Relaxed surfaces of Zn8Li16Al16Se37S2 (P1)

Miller indices refer to the conventional cell with roughly a = 12.9 Å, b = 12.8 Å, c = 10.9 Å, alpha = 90.6°, beta = 90.3°, gamma = 90.6°. A slab's termination, or an adsorbate's site, needn't be the most stable one. Unless it was free, the lattice is the bulk crystal's, which may come from another functional.

A (010) slab (16 Al, 16 Li, 2 S, 37 Se and 8 Zn atoms), relaxed in r2SCAN+rVV10 with the first 28 atoms held:
79
Lattice="10.9216 0 0 0.0515 12.8675 0 0 0 26.7304" pbc="T T F"
Zn 5.542 1.316 11.427
Al 0.118 1.418 11.387
Al 8.358 7.819 11.411
Li 2.825 7.857 11.502
Se 6.983 5.948 11.993
Se 4.115 12.329 11.972
Se 1.54 5.82 12.23
Se 9.764 12.463 12.188
Li 8.354 3.955 12.7
Zn 5.55 10.445 12.696
Al 2.887 3.938 12.816
Li 0.143 10.406 12.769
Se 1.525 2.037 13.233
Se 9.688 8.371 13.322
Se 4.184 8.578 13.409
Se 6.899 1.965 13.452
Al 8.282 0.065 14.047
Al 0.131 6.534 14.036
Li 5.565 6.592 14.002
Li 2.908 0.135 14.112
Se 6.965 11.107 14.542
Se 4.314 4.48 14.66
Se 9.636 4.723 14.704
Se 1.517 11.042 14.771
Li 0.088 2.687 15.196
Al 2.854 9.111 15.271
Li 8.246 9.103 15.276
Al 5.573 2.579 15.391
Se 1.475 8.59 6.986
Li 9.389 5.546 7.85
Se 1.145 4.704 7.944
Se 9.528 11.042 7.934
Zn 9.946 0.57 7.979
Al 2.213 6.702 8.039
Se 7.111 4.402 8.108
Se 4.02 10.859 8.178
Zn 8.7 2.536 8.582
Al 0.045 9.366 8.736
Zn 5.703 12.261 8.785
Li 2.506 2.96 9.056
Se 1.379 0.707 9.429
Se 4.243 6.885 9.37
Zn 5.14 9.084 9.388
Se 9.722 7.41 9.514
Se 7.088 0.82 9.703
Al 5.932 5.072 10.021
Al 2.718 11.686 10.127
Li 0.141 5.256 10.246
Li 8.529 11.612 10.153
Se 1.414 9.813 10.701
Se 9.713 3.241 10.769
Se 4.288 3.407 10.835
Se 6.949 9.704 10.802
Se 9.682 0.671 15.931
Se 1.459 7.228 15.876
S 4.227 0.893 16.02
Se 6.884 7.127 16.065
Li 5.466 11.688 16.502
Al 8.289 5.322 16.621
Li 3.135 5.455 16.713
Al 0.298 11.694 16.709
Se 1.737 3.32 16.907
Se 6.944 3.307 17.231
Se 4.137 9.644 17.218
Se 9.779 9.845 17.291
Zn 7.872 1.069 17.456
Al 2.907 1.467 17.893
Li 10.903 7.683 17.882
Al 5.424 7.724 17.979
Zn 0.155 4.341 18.115
Se 1.499 12.53 18.514
Al 7.855 10.25 18.566
Se 9.417 5.751 18.7
S 4.182 6.089 18.663
Se 6.844 12.327 18.749
Li 5.032 3.99 19.16
Li 4.123 12.171 19.455
Se 6.88 8.55 19.715
Se 4.108 1.797 19.804

A (010) slab (16 Al, 16 Li, 2 S, 37 Se and 8 Zn atoms), relaxed in r2SCAN+rVV10 with the first 28 atoms held:
79
Lattice="10.9216 0 0 0.0515 12.8675 0 0 0 26.7331" pbc="T T F"
Zn 5.652 10.28 11.449
Li 8.456 3.79 11.453
Li 0.245 10.242 11.522
Al 2.989 3.774 11.569
Se 1.627 1.873 11.986
Se 9.79 8.206 12.075
Se 7.001 1.801 12.204
Se 4.286 8.413 12.162
Al 0.233 6.369 12.789
Li 5.667 6.428 12.754
Al 8.435 12.768 12.8
Li 3.061 12.838 12.865
Se 7.067 10.943 13.295
Se 4.416 4.315 13.413
Se 9.738 4.559 13.457
Se 1.62 10.877 13.524
Li 0.19 2.523 13.949
Al 2.956 8.946 14.024
Li 8.348 8.939 14.029
Al 5.675 2.414 14.144
Se 1.574 7.08 14.633
Se 9.73 0.56 14.701
S 4.311 0.727 14.764
Se 6.99 6.932 14.848
Li 5.691 11.63 15.247
Al 0.229 11.56 15.328
Al 8.397 5.056 15.374
Li 3.048 5.157 15.376
Li 5.168 12.855 6.789
Se 7.02 4.511 6.983
Se 4.037 10.685 6.973
Se 4.129 6.791 8.024
Zn 7.946 2.718 8.124
Zn 5.136 8.907 8.106
Se 1.352 0.362 8.157
Se 6.915 0.605 8.266
Se 9.745 7.114 8.321
Li 0.104 4.95 8.703
Al 5.65 5.121 8.742
Al 2.867 11.544 8.821
Li 8.373 11.647 9.057
Se 9.863 3.032 9.53
Se 7.043 9.506 9.515
Se 4.195 3.285 9.566
Se 1.773 9.536 9.789
Al 0.276 7.852 9.935
Al 0.282 1.167 10.086
Zn 5.527 1.232 10.132
Al 8.191 7.507 10.094
Li 3.264 7.528 10.184
Se 4.221 12.143 10.741
Se 6.924 5.683 10.769
Se 1.497 5.744 10.863
Se 9.859 12.256 10.956
Se 1.622 3.152 15.836
Se 7.07 3.115 16.001
Se 4.3 9.538 15.962
Se 9.773 9.728 15.997
Al 2.915 1.316 16.52
Li 0.115 7.612 16.602
Al 5.738 7.764 16.751
Zn 8.853 1.489 16.946
Se 7.251 12.22 16.972
Se 1.556 12.331 17.185
Se 9.599 5.529 17.339
S 4.35 6.028 17.425
Zn 0.473 4.004 17.737
Li 2.51 10.005 17.721
Li 5.275 3.857 17.801
Al 8.469 10.387 17.967
Zn 5.587 0.37 18.139
Zn 10.189 0.244 18.456
Se 3.967 1.836 18.635
Se 7.098 8.519 18.573
Al 2.473 6.269 18.686
Se 1.254 8.191 18.796
Li 9.56 7.479 19.049
Se 1.725 4.365 19.712
Se 9.746 11.175 19.732

A (100) slab (16 Al, 16 Li, 2 S, 37 Se and 8 Zn atoms), relaxed in r2SCAN+rVV10 with the first 34 atoms held:
79
Lattice="10.9216 0 0 -0.1021 12.7452 0 0 0 28.0558" pbc="T T F"
Se 6.963 3.432 11.428
Se 4.168 9.734 11.486
Al 0.146 1.436 11.987
Zn 5.574 1.528 11.982
Al 2.802 7.855 12.086
Li 8.195 7.86 12.094
Se 4.133 5.986 12.595
Se 6.838 12.278 12.599
Se 1.383 12.35 12.736
Se 9.636 5.896 12.801
Al 8.307 3.978 13.328
Li 2.773 4.069 13.291
Li -0.056 10.402 13.42
Al 5.44 10.437 13.361
Se 9.712 2.12 13.831
Se 4.204 2.074 13.992
Se 1.42 8.439 13.961
Se 6.837 8.653 14.111
Al 2.888 0.133 14.596
Li 8.311 0.236 14.642
Al 0.079 6.587 14.647
Li 5.513 6.553 14.588
S 4.133 11.114 15.072
Se 6.932 4.536 15.207
Se 1.489 4.772 15.338
Se 9.518 11.045 15.436
Li 0.181 2.668 15.843
Al 5.611 2.677 15.87
Li 2.894 9.157 15.892
Al 8.244 9.154 15.993
Se 1.604 0.732 16.475
Se 9.585 7.231 16.466
Se 6.854 0.814 16.565
Se 4.263 7.184 16.709
Se 9.785 8.495 7.549
Zn 8.727 10.863 7.645
Zn 10.696 12.011 8.082
Li 1.661 5.577 8.439
Se 9.973 4.728 8.505
Se 4.045 4.614 8.695
Al 8.81 6.686 8.672
Se 1.768 10.875 8.659
Se 6.707 11.308 8.797
Al 0.214 9.289 9.439
Li 8.537 2.933 9.504
Li 5.685 9.209 9.528
Al 3.283 2.86 9.945
Se 6.92 7.095 9.943
Se 4.383 0.879 10
Se 9.768 0.79 10.091
Se 1.423 7.366 10.201
Zn 5.421 5.293 10.642
Al 8.161 11.67 10.612
Li 2.783 11.755 10.726
Li 0.001 5.342 10.775
Se 1.421 3.336 11.306
Se 9.606 9.859 11.257
Zn 0.44 11.408 16.838
Li 5.502 11.424 17.027
Al 2.82 5.377 17.243
Li 8.129 5.417 17.276
Se 4.164 3.341 17.724
Se 9.731 3.542 17.712
Se 7.003 9.626 17.976
Se 1.356 9.591 18.061
Zn 8.105 1.968 18.259
Li 0.091 7.459 18.494
Al 5.628 7.762 18.634
Li 2.52 1.4 18.702
Se 3.903 12.144 18.942
Zn 5.896 4.03 19.267
Se 1.658 5.674 19.295
Al 3.281 9.934 19.307
Al 0.474 3.615 19.375
Se 7.026 6.036 19.461
Zn 5.739 0.518 19.85
S 4.351 8.438 20.371
Se 7.103 2.216 20.453
Se 1.05 1.859 20.585

A (11-1) slab (32 Al, 32 Li, 4 S, 74 Se and 16 Zn atoms), relaxed in r2SCAN+rVV10 with the first 61 atoms held:
158
Lattice="16.7183 0 0 6.9082 15.3626 0 0 0 27.8342" pbc="T T F"
Al 15.477 10.874 11.332
Se 17.799 10.309 11.429
Al 16.817 1.949 11.515
Zn 11.84 9.476 11.651
Se 2.455 1.402 11.811
Se 14.19 8.917 11.808
Al 13.128 0.568 11.948
Li 8.084 8.254 11.983
Se 15.463 0.075 12.138
Se 10.453 7.532 12.152
Al 4.474 6.936 12.321
Se 18.737 13.986 12.424
Li 16.288 14.608 12.453
Al 17.52 5.655 12.627
Se 6.754 6.213 12.598
Li 12.626 13.3 12.646
Se 3.129 5.009 12.798
Zn 13.762 4.359 12.991
Al 8.895 11.973 12.956
Se 14.969 12.538 12.962
Se 16.19 3.683 13.096
Se 11.203 11.267 13.267
Li 10.103 3.056 13.403
Al 5.219 10.72 13.368
Se 7.536 10.122 13.55
Se 12.537 2.25 13.597
Li 18.289 9.358 13.71
Se 3.992 8.709 13.831
Al 2.823 0.437 14.003
Se 8.824 1.053 14.065
Li 14.665 8.111 14.128
Se 11.998 15.195 14.096
Zn 6.541 1.69 14.221
Se 17.025 7.283 14.307
Zn 10.9 6.729 14.437
Se 8.439 13.815 14.405
Li 22.7 14.405 14.438
Se 13.253 6.13 14.552
Li 19.033 13.056 14.743
Al 7.231 5.476 14.872
Se 9.487 4.862 14.951
Se 21.374 12.362 14.953
Li 3.469 4.189 15.152
Al 15.325 11.801 15.206
Se 5.856 3.62 15.358
Se 17.589 11.097 15.39
Li 16.578 2.871 15.51
Al 11.629 10.465 15.53
Se 2.225 2.072 15.643
Se 13.94 9.906 15.763
Al 12.9 1.528 15.901
Li 7.948 9.181 15.89
Se 10.378 8.522 16.014
Se 15.172 0.865 16.099
Al 9.198 0.226 16.237
Li 4.442 7.884 16.171
S 6.739 7.139 16.367
Li 12.38 14.295 16.407
Se 18.438 14.945 16.355
Zn 13.77 4.946 16.51
Al 17.291 6.576 16.578
Se 5.077 10.639 6.946
Se 10.226 2.508 7.144
Se 6.677 6.023 7.105
Se 2.348 0.458 7.219
Li 7.993 3.556 7.179
Se 8.899 11.994 7.176
Se 6.278 1.649 7.299
Se 18.266 9.114 7.328
Zn 6.58 12.395 7.413
Al 19.59 10.902 7.59
Se 14.515 7.321 7.743
Li 15.845 9.33 7.744
Zn 4.056 1.978 7.817
Li 12.289 8.133 7.936
Li 19.997 15.094 8.208
Al 0.385 0.813 8.299
Se 10.502 6.382 8.271
Al 8.322 7.133 8.314
Se 22.445 14.485 8.262
Se 3.418 4.129 8.698
Se 18.875 12.902 8.661
Li 17.6 4.872 8.756
Li 16.491 13.702 8.779
Li 9.73 13.871 8.823
Se 15.054 11.603 9.037
Zn 6.801 0.337 9.125
Al 5.466 5.467 9.137
Li 13.943 3.423 9.165
Al 9.064 10.959 9.244
Al 10.191 2.056 9.343
Li 5.324 9.608 9.296
Se 11.408 10.227 9.314
S 16.488 2.672 9.366
Al 12.822 12.099 9.424
Se 7.736 9 9.605
Li 18.517 8.383 9.734
Se 12.541 1.477 9.844
Se 4.276 7.415 10.01
Zn 14.675 7.158 10.07
Se 12.034 14.136 10.055
Se 8.877 0.219 10.201
Se 17.044 6.482 10.505
Al 10.931 5.788 10.582
Zn 7.206 4.651 10.68
Se 13.236 5.182 10.75
Li 6.253 13.445 10.652
S 8.592 12.556 10.774
Zn 3.191 3.526 10.962
Se 9.521 3.841 11.006
Al 19.218 12.182 10.962
Se 21.48 11.422 11.083
Se 14.808 13.625 16.685
Se 2.903 5.97 16.772
Li 8.772 13.025 16.833
Se 11.105 12.224 17.055
Se 16.017 4.695 17.18
Se 12.293 3.288 17.345
Li 9.895 4.021 17.304
Zn 21.677 11.742 17.313
Se 7.333 11.095 17.397
Se 20.302 9.733 17.648
Li 6.44 2.767 17.682
Al 17.94 10.349 17.653
S 8.68 1.781 17.797
Al 2.585 1.415 17.941
Se 4.929 0.756 18.032
Se 16.535 8.389 17.971
Zn 11.168 7.557 18.28
Se 8.085 14.903 18.326
Al 15.512 0.174 18.424
Zn 13.306 8.682 18.379
Al 7.283 6.381 18.482
Zn 18.893 13.92 18.775
Se 9.536 5.868 18.935
Se 21.284 13.477 18.917
Al 3.534 5.118 18.965
Al 8.014 9.776 19.123
Li 15.208 12.504 19.05
Se 5.866 4.609 19.196
Li 16.559 3.422 19.279
Al 11.526 11.393 19.306
Se 17.606 11.934 19.32
Li 12.877 2.127 19.538
Se 2.319 3.122 19.538
Zn 4.251 8.352 19.457
Al 9.227 0.551 19.559
Se 13.692 10.664 19.728
Al 12.411 14.743 19.806
Se 10.129 9.576 19.996
Li 17.654 7.833 20.064
Se 6.598 8.173 20.063
Se 15.183 1.643 20.151
Se 11.324 0.324 20.377
Se 19.731 6.741 20.647
Li 8.729 14.308 20.579
Se 14.549 14.618 20.688
Se 10.978 13.249 20.828

A (1-11) slab (32 Al, 32 Li, 4 S, 74 Se and 16 Zn atoms), relaxed in r2SCAN+rVV10 with the first 59 atoms held:
158
Lattice="16.7183 0 0 -7.2279 15.2885 0 0 0 27.8534" pbc="T T F"
Al 6.897 15.035 11.326
Se 11.021 5.161 11.447
Li 2.152 7.267 11.372
Se -1.043 12.67 11.505
Li 11.295 2.627 11.661
Se 3.385 0.145 11.8
Li 8.564 5.373 12
Se 8.235 7.894 11.999
Zn -3.396 13.02 12.004
Se 0.659 3.045 12.199
Se 5.318 10.572 12.313
Li 1.016 0.594 12.389
Al 5.9 8.27 12.371
Se 2.729 13.365 12.456
Se -2.138 6.008 12.58
Li 14.962 3.531 12.706
Al 2.995 11.004 12.741
Se 7.122 1.026 12.923
Al 12.314 6.341 13.094
Se 11.945 8.736 13.076
Li 0.369 13.868 13.138
S 9.161 11.427 13.168
Se 4.302 3.845 13.278
Zn 4.772 1.399 13.368
Al 9.589 9.23 13.454
Se 6.415 14.384 13.562
Se 1.596 6.537 13.681
Al 1.97 4.217 13.816
Li 6.865 11.912 13.768
Se 10.731 1.942 14.037
Li 3.993 14.761 14.104
Se 7.944 4.604 14.342
Zn -0.687 6.656 14.326
Se -3.918 12.316 14.285
Al 8.409 2.262 14.513
Zn -2.848 10.048 14.544
Se 5.309 7.454 14.581
Se -6.76 15.219 14.735
Li 10.37 12.699 14.836
Al 5.672 5.057 14.866
Se 14.421 2.693 15.014
Se 2.227 10.405 14.967
Al 14.87 0.342 15.207
Li 2.875 7.961 15.237
Zn -0.5 10.426 15.216
Se 11.716 5.514 15.257
Se -0.356 13.112 15.445
Al 12.14 3.175 15.534
Se 4.135 0.658 15.665
Se 8.962 8.498 15.683
S 1.497 3.446 15.898
Li 9.35 5.963 15.932
Al -2.667 13.554 15.86
Se 5.974 11.228 16.029
Al 1.827 1.231 16.181
Zn 6.534 8.871 16.256
Se 3.293 13.94 16.379
Se -1.372 6.409 16.552
Al 3.658 11.591 16.553
Se 3.68 6.481 6.988
Se 13.081 1.635 7.093
Se 0.8 9.116 7.12
Li 3.787 4.054 7.228
Se -1.724 12.011 7.436
Se 10.168 4.454 7.695
Se 7.325 7.102 7.79
Se -4.777 14.896 7.892
Zn 6.823 15.003 7.938
Li 10.755 2.01 8.039
Al 1.705 7.156 7.954
Se 4.751 9.977 8.099
Al -1.086 9.977 8.235
Se -0.204 2.475 8.344
Li -4.004 12.539 8.32
Zn 8.36 13.196 8.328
Se 13.781 5.181 8.53
Al 5.138 7.779 8.534
Se 1.883 12.994 8.523
Zn 0.225 0.084 8.588
Al 8.181 5.134 8.637
Al 14.143 2.879 8.802
Li 2.465 10.563 8.786
Se 6.122 0.403 8.873
S 11.225 7.966 8.86
Al 11.558 5.852 9.129
Zn -0.446 13.304 9.142
Li 9.005 8.489 9.168
Se 8.431 11.06 9.289
Se 3.465 3.086 9.429
Al 3.843 0.676 9.488
Se 0.774 5.959 9.731
Se 5.53 13.777 9.797
Al 1.208 3.591 9.915
Li 5.92 11.175 9.853
Li -1.642 6.496 10.143
Se -1.928 8.956 10.136
Se 9.926 1.147 10.207
Al 3.06 14.108 10.17
Zn 7.569 1.547 10.44
Se 7.211 3.989 10.389
Li 12.285 9.228 10.458
Se -4.776 11.718 10.542
Se 4.625 7.008 10.819
Li 4.894 4.562 10.865
Se 9.193 14.449 10.93
Al 9.694 12.03 11.024
Se 13.739 2.079 11.068
Se 1.746 9.694 11.253
Zn -0.486 10.419 11.355
Li -0.789 3.92 16.53
Se 7.94 1.458 16.751
Se -4.069 9.422 16.838
Li 12.984 6.982 16.852
Al 1.018 14.377 16.933
Se 5.111 4.403 17.073
Se 9.721 12.045 17.138
Al 10.315 9.803 17.255
Se 7.019 14.83 17.334
Li 5.571 1.915 17.494
Li 2.719 4.847 17.5
Se 2.222 7.259 17.54
Zn 7.378 12.412 17.738
Se 11.552 2.582 17.806
Se -0.485 10.07 17.766
Al -0.049 7.757 18.004
Zn 6.528 5.937 18.111
Se -3.091 12.971 18.129
Li 4.709 15.259 18.072
Se 8.79 5.224 18.321
Se 1.28 0.635 18.472
Zn 3.772 8.711 18.486
Li -5.478 13.348 18.538
Se 6.071 8.182 18.591
Al -2.77 10.598 18.554
Li 9.042 2.727 18.675
Al 12.976 4.07 18.79
Se 3.209 10.985 18.868
Li 15.531 0.712 18.994
Al 10.208 6.817 19.111
Se 15.15 3.282 19.174
Se 0.566 13.873 19.253
Al 2.818 2.052 19.54
Se 12.474 6.226 19.467
Se 9.955 9.04 19.547
Li 0.759 11.399 19.452
Li -1.837 14.538 19.65
Al -0.01 4.947 19.723
Li 7.557 9.702 19.87
Zn 4.887 12.479 19.863
Se 4.965 1.66 19.978
Se 2.171 4.268 20.056
S -0.45 7.027 20.144
Se 7.151 12.055 20.104
Al 9.35 0.068 20.327
Se 4.324 14.668 20.522
Li -2.621 7.971 20.642
Se -2.934 10.322 20.789
Se 8.737 2.09 20.987
